Relaxed structures: BeCuGaSe3

In BeCuGaSe3, every Ga atom was replaced by Al or In. Each began in the structure of BeCuGaSe3, and the atoms and the lattice relaxed within its symmetry.

BeCuGaSe3 (Cm), relaxed in r2SCAN (VASP):
{"group": "Cm", "cell": {"a": 12.742, "b": 3.842, "c": 5.483, "beta": 115.4}, "sites": [["Be", "2a", 0.3406, 0, 0.3446], ["Cu", "2a", 0.001, 0, 0.0031], ["Ga", "2a", 0.1704, 0.5, 0.6859], ["Se", "2a", 0.1781, 0, 0.4166], ["Se", "2a", 0.3384, 0.5, 0.1183], ["Se", "2a", 0.4943, 0, 0.737]]}

BeCuGaSe3 (Cm), relaxed in PBEsol (VASP):
{"group": "Cm", "cell": {"a": 12.661, "b": 3.827, "c": 5.446, "beta": 115.31}, "sites": [["Be", "2a", 0.3403, 0, 0.344], ["Cu", "2a", 0.0012, 0, 0.0027], ["Ga", "2a", 0.1706, 0.5, 0.6862], ["Se", "2a", 0.1776, 0, 0.4129], ["Se", "2a", 0.3398, 0.5, 0.1208], ["Se", "2a", 0.4933, 0, 0.739]]}

BeCuAlSe3 (Cm), relaxed in PBEsol (VASP):
{"group": "Cm", "cell": {"a": 12.652, "b": 3.819, "c": 5.444, "beta": 115.38}, "sites": [["Al", "2a", 0.1705, 0.5, 0.6859], ["Be", "2a", 0.3405, 0, 0.3441], ["Cu", "2a", 0.001, 0, 0.0023], ["Se", "2a", 0.178, 0, 0.4176], ["Se", "2a", 0.3384, 0.5, 0.1183], ["Se", "2a", 0.4944, 0, 0.7374]]}

BeCuInSe3 (Cm), relaxed in PBEsol (VASP):
{"group": "Cm", "cell": {"a": 12.976, "b": 3.926, "c": 5.59, "beta": 115.27}, "sites": [["Be", "2a", 0.3428, 0, 0.3504], ["Cu", "2a", 0.497, 0.5, 0.9948], ["In", "2a", 0.1719, 0.5, 0.6875], ["Se", "2a", 0.1765, 0, 0.3839], ["Se", "2a", 0.3489, 0.5, 0.1437], ["Se", "2a", 0.4856, 0, 0.7454]]}

BeCuInSe3 (Cm), held on the lattice of BeCuGaSe3, relaxed in r2SCAN (VASP):
{"group": "Cm", "cell": {"a": 12.743, "b": 3.843, "c": 5.483, "beta": 115.4}, "sites": [["Be", "2a", 0.3428, 0, 0.3485], ["Cu", "2a", 0.4973, 0.5, 0.9971], ["In", "2a", 0.1716, 0.5, 0.6878], ["Se", "2a", 0.1773, 0, 0.3839], ["Se", "2a", 0.3487, 0.5, 0.1445], ["Se", "2a", 0.4851, 0, 0.7437]]}

BeCuInSe3 (Cm), held on the lattice of BeCuGaSe3, relaxed in PBEsol (VASP):
{"group": "Cm", "cell": {"a": 12.661, "b": 3.827, "c": 5.446, "beta": 115.31}, "sites": [["Be", "2a", 0.3425, 0, 0.3473], ["Cu", "2a", 0.4973, 0.5, 0.9966], ["In", "2a", 0.172, 0.5, 0.6887], ["Se", "2a", 0.1769, 0, 0.381], ["Se", "2a", 0.3499, 0.5, 0.1473], ["Se", "2a", 0.4842, 0, 0.7447]]}
